Relaxed point defects in HgCd2SeS2 (Cmc21)

Each is one defect in a periodic cell, named by the atoms that it adds and removes. Nearby atoms may have rearranged, and its site needn't be the most stable one. Unless it was free, the lattice is the bulk crystal's, which may come from another functional.

P in place of one S atom (Cd16Hg8PS15Se8, charge +1), relaxed in r2SCAN:
48
Lattice="0 -7.3232 6.8978 0 -7.3232 -6.8978 12.6917 0 0" pbc="T T T"
Cd 8.531 -8.535 -3.552
Cd 4.237 -8.411 -3.624
Cd 10.455 -4.866 -3.584
Cd 2.114 -4.703 -3.549
Hg 12.618 -8.66 -3.404
Hg 6.332 -4.967 -3.376
S 2.201 -9.762 -2.884
Se 6.331 -9.723 -2.678
S 8.46 -6.157 -2.658
S 4.106 -6.055 -2.733
Se 12.66 -6.085 -2.661
S 10.523 -9.818 -2.596
Cd 2.841 -9.906 -0.5
Cd 4.521 -13.621 -0.365
Cd 4.136 -6.093 -0.199
Hg 12.639 -5.472 -0.157
Cd 8.347 -13.488 -0.123
Cd 10.55 -10.021 -0.052
Cd 8.556 -6.147 -0.135
Hg 6.367 -2.435 -0.084
Cd 10.453 -2.397 -0.082
Hg 6.58 -9.591 -0.03
Cd 2.156 -2.401 0.024
Hg 0.09 -13.268 0.085
S 4.388 -8.431 0.745
Se 6.343 -4.945 0.701
S 10.376 -12.365 0.799
Se 6.251 -12.129 0.809
S 8.7 -8.502 0.808
S 2.152 -4.848 0.807
S 4.24 -1.164 0.752
S 8.418 -1.202 0.81
Se 12.646 -1.189 0.814
P 1.534 -11.48 0.934
Se 0.322 -9.469 0.911
S 10.484 -4.8 0.86
Cd 4.139 -8.526 3.285
Hg 6.363 -4.908 3.346
Cd 8.56 -8.503 3.356
Cd 2.057 -4.891 3.36
Cd 10.505 -4.884 3.426
Hg 0.014 -8.719 3.503
S 4.178 -6.098 4.103
Se 6.345 -9.711 4.158
Se 12.646 -6.181 4.237
S 8.434 -6.125 4.231
S 10.517 -9.834 4.28
S 2.209 -9.717 4.4

P in place of one S atom (Cd16Hg8PS15Se8, charge +3), loosely relaxed in r2SCAN:
48
Lattice="0 -7.3232 6.8978 0 -7.3232 -6.8978 12.6917 0 0" pbc="T T T"
Hg 12.629 -8.714 -3.734
Cd 4.229 -8.503 -3.647
Cd 8.528 -8.589 -3.534
Hg 6.238 -4.958 -3.414
Cd 1.769 -5.017 -3.205
Cd 10.417 -4.987 -3.08
S 2.147 -9.801 -2.869
S 4.036 -6.121 -2.822
S 10.581 -9.864 -2.686
Se 6.328 -9.804 -2.731
S 8.312 -6.241 -2.621
Se 12.498 -6.424 -2.238
Hg 0.292 -13 -0.877
Cd 2.39 -9.35 -0.487
Cd 4.874 -13.693 -0.297
Cd 4.285 -6.114 -0.297
Cd 10.367 -9.756 -0.212
Cd 8.67 -13.511 -0.054
Hg 6.451 -9.618 -0.135
Cd 8.467 -6.171 -0.118
Cd 2.2 -2.333 -0.118
Hg 6.44 -2.423 -0.037
Cd 10.583 -2.326 -0.005
Hg 0.035 -5.351 0.227
Se 0.065 -0.975 0.617
S 4.297 -8.462 0.737
S 2.335 -4.768 0.716
S 4.285 -1.196 0.734
Se 6.575 -12.13 0.817
Se 6.355 -4.915 0.785
S 10.429 -4.769 0.778
S 8.511 -1.186 0.839
Se 0.158 -9.579 0.882
S 8.532 -8.495 0.854
S 10.605 -12.063 1.212
P 0.051 -11.854 1.225
Cd 4.197 -8.58 3.278
Cd 2.377 -4.863 3.26
Cd 10.468 -4.888 3.31
Cd 8.547 -8.543 3.389
Hg 6.446 -5.031 3.429
Se 0.091 -6.268 3.608
Hg 0.015 -8.953 3.673
S 2.237 -9.92 4.222
Se 6.359 -9.752 4.207
S 4.266 -6.205 4.204
S 8.565 -6.172 4.318
S 10.508 -9.838 4.354

P in place of one S atom (Cd16Hg8PS15Se8, charge +2, atomic moments summing to 0.6 μB), relaxed in r2SCAN:
48
Lattice="0 -7.3232 6.8978 0 -7.3232 -6.8978 12.6917 0 0" pbc="T T T"
Cd 8.518 -8.514 -3.58
Cd 4.219 -8.447 -3.588
Cd 10.465 -4.861 -3.614
Hg 12.61 -8.642 -3.483
Cd 2.195 -4.71 -3.454
Hg 6.371 -4.971 -3.406
S 2.159 -9.769 -2.819
S 10.53 -9.799 -2.653
Se 6.342 -9.723 -2.69
S 4.157 -6.08 -2.716
S 8.49 -6.149 -2.676
Se 12.69 -6.062 -2.713
Cd 4.578 -13.706 -0.363
Cd 2.638 -9.702 -0.42
Cd 8.558 -6.161 -0.159
Cd 4.174 -6.098 -0.185
Hg 12.667 -5.431 -0.194
Cd 8.319 -13.494 -0.13
Hg 0.011 -13.258 -0.055
Cd 10.458 -10.037 -0.143
Hg 6.566 -9.609 -0.064
Hg 6.397 -2.476 -0.078
Cd 10.461 -2.393 -0.087
Cd 2.202 -2.418 0.044
Se 6.367 -4.97 0.719
S 10.358 -12.36 0.77
Se 6.231 -12.13 0.803
S 4.366 -8.455 0.762
S 8.675 -8.509 0.795
S 2.171 -4.864 0.803
S 10.5 -4.807 0.805
S 4.274 -1.212 0.792
S 8.427 -1.204 0.789
Se 12.678 -1.172 0.761
P 1.358 -11.504 1.045
Se 0.222 -9.568 1.046
Cd 4.205 -8.502 3.298
Cd 8.554 -8.493 3.34
Cd 2.117 -4.887 3.353
Hg 6.392 -4.904 3.359
Cd 10.461 -4.856 3.36
Hg 0.04 -8.704 3.794
S 4.204 -6.093 4.122
Se 6.37 -9.728 4.167
S 8.452 -6.127 4.227
Se 12.642 -6.118 4.173
S 10.527 -9.827 4.255
S 2.263 -9.701 4.406

P in place of one S atom (Cd32Hg16PS31Se16, charge -1), relaxed in r2SCAN:
96
Lattice="0 -14.6465 0 -12.6917 -7.3232 0 0 -7.3232 -13.7956" pbc="T T T"
Hg -6.353 -24.338 -13.771
Hg -12.683 -20.654 -13.783
Hg -6.324 -17.005 -13.782
Hg -12.488 -27.809 -13.661
P -10.426 -26.773 -12.968
Se -12.67 -23.2 -13.038
S -4.192 -23.167 -13.005
S -8.481 -23.125 -13.015
Se -6.326 -19.562 -13.027
S -10.525 -19.485 -13.006
S -2.158 -19.513 -13.011
S -8.466 -15.86 -13.012
S -4.168 -15.839 -13.007
Se -6.313 -12.251 -13.041
S -2.139 -12.166 -13
Se -0.007 -8.534 -13.047
Cd -8.535 -23.149 -10.472
Cd -10.498 -19.474 -10.457
Cd -2.156 -19.484 -10.473
Cd -8.523 -15.8 -10.467
Cd -4.147 -15.818 -10.459
Cd -2.172 -12.151 -10.454
Cd -10.483 -12.144 -10.494
Cd -4.151 -8.495 -10.457
Hg -12.663 -23.267 -10.37
Hg -6.332 -19.598 -10.351
Hg -12.679 -15.913 -10.393
Hg -6.355 -12.287 -10.376
S -8.488 -20.76 -9.559
S -4.176 -20.757 -9.558
Se -12.681 -20.7 -9.578
S -10.529 -17.09 -9.56
S -2.135 -17.097 -9.562
Se -6.336 -17.037 -9.586
Se -12.677 -13.374 -9.554
S -4.184 -13.434 -9.559
S -2.138 -9.767 -9.558
Se -6.341 -9.72 -9.591
S -10.528 -24.404 -9.518
S -8.476 -13.442 -9.519
Cd -8.52 -20.777 -7.009
Cd -10.498 -17.118 -7.009
Cd -2.168 -17.111 -7.012
Cd -8.512 -13.454 -6.991
Cd -4.149 -13.452 -7.012
Cd -10.501 -9.786 -6.989
Cd -2.17 -9.789 -7.012
Cd -4.147 -6.129 -7.011
Hg -12.677 -20.661 -6.897
Hg -6.332 -16.998 -6.909
Hg -12.688 -13.336 -6.9
Hg -6.334 -9.677 -6.916
Se -12.685 -23.217 -6.115
Se -6.331 -19.555 -6.138
S -10.525 -19.499 -6.104
Se -12.681 -15.898 -6.125
S -8.483 -15.842 -6.108
S -4.181 -15.835 -6.108
S -10.527 -12.175 -6.095
Se -6.326 -12.229 -6.121
S -2.143 -12.17 -6.113
S -8.479 -8.514 -6.108
S -4.182 -8.512 -6.11
S -2.148 -4.843 -6.099
Cd -8.512 -15.82 -3.557
Cd -4.147 -15.819 -3.551
Cd -2.149 -12.162 -3.554
Cd -8.517 -8.503 -3.557
Cd -4.147 -8.497 -3.556
Cd -10.517 -19.493 -3.534
Cd -10.497 -12.152 -3.549
Cd -2.171 -4.826 -3.55
Hg -12.678 -23.214 -3.422
Hg -6.339 -19.598 -3.448
Hg -12.682 -15.937 -3.444
Hg -6.323 -12.272 -3.439
S -8.474 -20.77 -2.689
S -10.528 -17.082 -2.689
S -2.139 -17.096 -2.655
Se -6.331 -17.041 -2.673
Se -12.682 -13.373 -2.677
S -8.481 -13.432 -2.664
S -4.176 -13.435 -2.661
S -10.529 -9.772 -2.65
S -2.143 -9.774 -2.651
Se -6.328 -9.716 -2.675
S -4.177 -6.114 -2.663
Se -0.003 -13.37 -2.64
Cd -10.482 -17.163 -0.115
Cd -4.141 -13.462 -0.105
Cd -8.515 -13.437 -0.109
Cd -10.521 -9.766 -0.087
Cd -2.154 -9.808 -0.088
Cd -8.565 -6.129 -0.112
Cd -4.134 -6.132 -0.107
Cd -2.162 -2.457 -0.096

P in place of one S atom (Cd32Hg16PS31Se16, atomic moments summing to 0.7 μB), relaxed in r2SCAN:
96
Lattice="0 -14.6465 0 -12.6917 -7.3232 0 0 -7.3232 -13.7956" pbc="T T T"
Hg -6.337 -24.3 -13.793
Hg -12.477 -27.893 -13.699
P -10.458 -26.731 -12.962
Se -12.649 -23.211 -13.041
S -4.178 -23.155 -13.008
S -8.462 -23.097 -13.02
S -10.518 -19.481 -13.013
Se -6.297 -19.533 -13.03
S -2.094 -19.516 -13.02
S -8.476 -15.823 -13.017
S -4.162 -15.828 -13.012
Se -6.359 -12.224 -13.035
S -2.151 -12.177 -13.01
Se -0.001 -8.555 -13.039
Cd -8.529 -23.138 -10.472
Cd -10.492 -19.466 -10.462
Cd -2.15 -19.474 -10.466
Cd -8.516 -15.794 -10.463
Cd -4.142 -15.808 -10.457
Cd -10.474 -12.137 -10.469
Cd -2.166 -12.142 -10.458
Cd -4.146 -8.485 -10.457
Hg -12.658 -23.256 -10.361
Hg -12.675 -15.913 -10.373
Hg -6.33 -19.588 -10.348
Hg -6.345 -12.271 -10.348
Se -12.676 -20.692 -9.589
S -8.482 -20.75 -9.569
S -4.17 -20.744 -9.567
S -10.522 -17.081 -9.569
S -2.131 -17.086 -9.568
Se -6.331 -17.026 -9.593
Se -12.67 -13.366 -9.558
S -4.181 -13.422 -9.567
S -2.135 -9.761 -9.562
Se -6.335 -9.707 -9.593
S -10.523 -24.395 -9.523
S -8.474 -13.43 -9.524
Cd -8.515 -20.77 -7.019
Cd -10.493 -17.109 -7.016
Cd -2.163 -17.104 -7.014
Cd -8.51 -13.442 -6.989
Cd -4.144 -13.445 -7.013
Cd -10.497 -9.775 -6.988
Cd -2.167 -9.785 -7.013
Cd -4.141 -6.123 -7.015
Hg -12.676 -20.656 -6.905
Hg -6.326 -16.987 -6.912
Hg -12.682 -13.326 -6.892
Hg -6.329 -9.669 -6.913
Se -12.682 -23.208 -6.119
S -10.523 -19.491 -6.121
Se -6.328 -19.547 -6.146
Se -12.677 -15.889 -6.135
S -8.477 -15.833 -6.123
S -4.176 -15.828 -6.114
S -10.525 -12.165 -6.1
Se -6.321 -12.22 -6.127
S -2.137 -12.166 -6.115
S -8.473 -8.503 -6.113
S -4.177 -8.505 -6.115
S -2.143 -4.837 -6.104
Cd -10.524 -19.474 -3.563
Cd -8.5 -15.804 -3.577
Cd -4.137 -15.805 -3.56
Cd -10.491 -12.144 -3.555
Cd -2.148 -12.149 -3.56
Cd -8.514 -8.496 -3.567
Cd -4.141 -8.485 -3.564
Cd -2.165 -4.816 -3.555
Hg -6.323 -19.577 -3.468
Hg -12.681 -15.923 -3.46
Hg -12.668 -23.216 -3.432
Hg -6.319 -12.263 -3.449
S -8.48 -20.75 -2.703
S -10.517 -17.069 -2.707
S -2.132 -17.085 -2.66
Se -6.323 -17.028 -2.681
Se -12.677 -13.367 -2.679
S -8.474 -13.422 -2.67
S -4.169 -13.422 -2.661
S -10.521 -9.764 -2.655
S -2.138 -9.763 -2.655
Se -6.324 -9.702 -2.681
S -4.179 -6.1 -2.663
Se -12.686 -20.691 -2.648
Cd -10.436 -17.117 -0.153
Cd -8.55 -6.128 -0.164
Cd -8.495 -13.409 -0.122
Cd -4.117 -13.449 -0.112
Cd -10.51 -9.767 -0.101
Cd -2.148 -9.798 -0.1
Cd -4.156 -6.123 -0.116
Cd -2.164 -2.463 -0.11
Hg -12.672 -13.328 0.001
Hg -6.321 -9.662 -0.006

Na in place of one Cd atom (Cd15Hg8NaS16Se8, charge +1), loosely relaxed in r2SCAN:
48
Lattice="0 -7.3232 6.8978 0 -7.3232 -6.8978 12.6917 0 0" pbc="T T T"
Cd 4.091 -8.467 -3.69
Hg 12.608 -9.211 -3.636
Cd 8.538 -8.551 -3.578
Cd 10.664 -4.703 -3.521
Hg 6.548 -5.442 -3.371
S 2.135 -9.779 -2.679
Se 6.292 -9.636 -2.693
S 4.273 -6.182 -2.677
Se 0.507 -5.18 -2.688
S 10.467 -9.909 -2.602
S 8.8 -6.195 -2.617
S 1.373 -3.111 -2.526
Cd 4.218 -6.211 -0.173
Cd 4.118 -13.496 -0.094
Cd 8.487 -13.483 -0.098
Cd 2.058 -9.841 -0.128
Cd 8.572 -6.169 -0.061
Hg 0.024 -5.912 -0.127
Cd 10.422 -2.479 -0.082
Hg 6.326 -9.801 -0.036
Cd 10.483 -9.815 -0.032
Cd 2.013 -2.632 -0.03
Hg 6.26 -2.376 -0.046
Hg 0.032 -13.186 0.113
Se 12.644 -8.469 0.706
Se 6.368 -4.941 0.739
S 4.056 -1.273 0.666
S 2.178 -12.161 0.783
S 10.503 -12.203 0.836
S 4.154 -8.603 0.77
S 8.427 -8.558 0.79
S 10.561 -4.854 0.827
S 8.395 -1.219 0.793
Se 12.602 -1.197 0.775
Se 6.313 -12.302 0.853
S 2.227 -4.973 0.868
Na 3.53 -11.299 2.935
Cd 4.672 -8.096 3.145
Cd 8.274 -8.563 3.329
Hg 12.413 -8.57 3.376
Cd 10.494 -4.999 3.372
Cd 2.178 -4.893 3.386
Hg 6.478 -4.783 3.395
Se 6.159 -9.941 4.18
S 10.309 -9.705 4.276
S 8.434 -6.188 4.252
Se 0.021 -6.128 4.303
S 4.281 -5.981 4.272

Na in place of one Cd atom (Cd31Hg16NaS32Se16, charge -1), relaxed in r2SCAN:
96
Lattice="0 -14.6465 0 -12.6917 -7.3232 0 0 -7.3232 -13.7956" pbc="T T T"
Hg -6.353 -24.337 -13.77
Hg -12.685 -20.671 -13.782
Hg -6.339 -16.998 -13.777
S -10.526 -26.821 -13.136
Se -12.681 -23.216 -13.011
S -8.5 -23.159 -12.996
S -4.192 -23.163 -13.004
Se -6.337 -19.562 -13.026
S -10.532 -19.495 -13.002
S -2.147 -19.502 -13.005
Se -12.69 -15.891 -13.017
S -8.485 -15.834 -13
S -4.18 -15.836 -13.005
Se -6.337 -12.244 -13.007
S -2.147 -12.173 -13.009
Cd -4.146 -15.814 -10.451
Na -10.387 -12.109 -10.505
Cd -2.169 -12.142 -10.456
Cd -8.545 -23.124 -10.429
Cd -10.504 -19.472 -10.447
Cd -2.159 -19.501 -10.44
Cd -8.502 -15.821 -10.436
Cd -4.158 -8.501 -10.449
Hg -12.651 -23.261 -10.307
Hg -6.326 -19.601 -10.338
Hg -6.359 -12.316 -10.303
Hg -0.002 -8.539 -10.31
S -4.189 -20.768 -9.553
Se -12.689 -20.677 -9.571
S -10.536 -17.092 -9.561
Se -6.313 -17.056 -9.574
S -2.142 -17.098 -9.562
S -4.154 -13.437 -9.552
Se -12.675 -13.346 -9.584
S -2.15 -9.773 -9.557
Se -6.342 -9.721 -9.588
S -10.53 -24.322 -9.499
S -8.481 -20.729 -9.549
S -8.403 -13.509 -9.491
Cd -8.522 -20.779 -7.002
Cd -10.501 -17.115 -7.013
Cd -2.175 -17.116 -7.016
Cd -8.505 -13.461 -6.991
Cd -4.155 -13.451 -7.008
Hg -12.682 -13.326 -6.96
Cd -10.499 -9.778 -7
Cd -2.167 -9.782 -7.012
Cd -4.14 -6.127 -7.007
Hg -12.681 -20.662 -6.896
Hg -6.341 -16.996 -6.9
Hg -6.339 -9.677 -6.915
Se -6.33 -19.558 -6.132
S -10.528 -19.497 -6.102
Se -12.68 -15.887 -6.127
S -8.488 -15.851 -6.089
Se -0.003 -15.892 -6.113
S -4.185 -15.834 -6.104
S -10.526 -12.173 -6.095
Se -6.323 -12.225 -6.101
S -2.147 -12.166 -6.113
S -8.476 -8.509 -6.092
S -4.183 -8.511 -6.107
S -2.143 -4.843 -6.093
Cd -4.154 -15.823 -3.555
Cd -10.502 -12.159 -3.556
Cd -2.179 -12.155 -3.568
Cd -8.516 -8.506 -3.552
Cd -4.153 -8.497 -3.559
Cd -2.173 -4.834 -3.553
Hg -6.328 -19.595 -3.458
Cd -10.503 -19.482 -3.543
Hg -12.689 -15.93 -3.461
Cd -8.513 -15.821 -3.549
Hg -12.688 -23.258 -3.441
Hg -6.334 -12.273 -3.432
S -8.475 -20.765 -2.69
S -10.535 -17.085 -2.685
Se -6.333 -17.043 -2.664
Se -12.684 -13.376 -2.669
S -4.181 -13.441 -2.654
Se -0.006 -13.38 -2.7
S -2.146 -9.775 -2.655
Se -6.331 -9.716 -2.665
S -4.181 -6.116 -2.655
S -2.149 -17.102 -2.649
S -8.49 -13.436 -2.649
S -10.532 -9.776 -2.648
Cd -10.505 -17.126 -0.128
Cd -8.525 -13.459 -0.097
Cd -4.15 -13.456 -0.102
Cd -10.506 -9.78 -0.092
Cd -2.163 -9.794 -0.099
Cd -8.528 -6.126 -0.132
Cd -4.161 -6.126 -0.102
Cd -2.171 -2.462 -0.097
Hg -12.659 -20.643 0.001

One interstitial H atom (Cd16HHg8S16Se8, charge +1), relaxed in r2SCAN:
49
Lattice="0 -7.3232 6.8978 0 -7.3232 -6.8978 12.6917 0 0" pbc="T T T"
Cd 4.164 -8.489 -3.56
Cd 8.499 -8.507 -3.583
Cd 10.468 -4.837 -3.527
Hg 12.634 -8.61 -3.393
Hg 6.341 -4.956 -3.432
Cd 2.141 -4.869 -3.387
S 2.128 -9.764 -2.705
S 10.505 -9.807 -2.693
Se 6.329 -9.736 -2.695
S 8.477 -6.142 -2.667
Se 12.645 -6.072 -2.669
S 4.196 -6.129 -2.636
Hg 12.188 -13.674 -0.196
Cd 4.326 -13.606 -0.207
Cd 10.47 -9.78 -0.164
Cd 2.137 -9.617 -0.199
Cd 8.503 -13.455 -0.103
Cd 8.516 -6.182 -0.127
Cd 4.18 -6.113 -0.088
Cd 2.226 -2.501 -0.132
Cd 10.491 -2.527 -0.111
Hg 6.348 -9.679 -0.042
Hg 12.686 -6.015 0.027
Hg 6.389 -2.397 -0.022
Se 6.365 -12.228 0.781
S 10.519 -12.141 0.81
Se 12.638 -8.577 0.767
S 4.202 -8.5 0.767
S 8.481 -8.542 0.798
S 2.141 -4.864 0.797
Se 6.368 -4.921 0.77
S 10.519 -4.892 0.773
Se 0.023 -1.334 0.808
S 4.216 -1.246 0.797
S 8.514 -1.192 0.773
S 2.515 -11.992 0.905
H 3.647 -11.388 1.327
Cd 4.162 -8.504 3.306
Cd 8.509 -8.508 3.34
Cd 10.489 -4.856 3.306
Cd 2.225 -4.819 3.344
Hg 12.675 -8.662 3.433
Hg 6.392 -4.948 3.429
S 2.147 -9.766 4.234
S 10.527 -9.78 4.241
Se 6.326 -9.731 4.208
Se 0.019 -6.064 4.173
S 4.214 -6.125 4.193
S 8.509 -6.135 4.252
